Relaxed crystal structures

In2Cr3O8 (C2/m), relaxed in r2SCAN:
{"group": "C2/m", "cell": {"a": 10.593, "b": 5.884, "c": 4.932, "beta": 109.98}, "sites": [["In", "4i", 0.2769, 0, 0.8377], ["Cr", "2a", 0, 0, 0], ["Cr", "4h", 0, 0.2578, 0.5], ["O", "4i", 0.1048, 0, 0.417], ["O", "4i", 0.3987, 0, 0.5756], ["O", "8j", 0.1161, 0.2244, 0.9006]]}
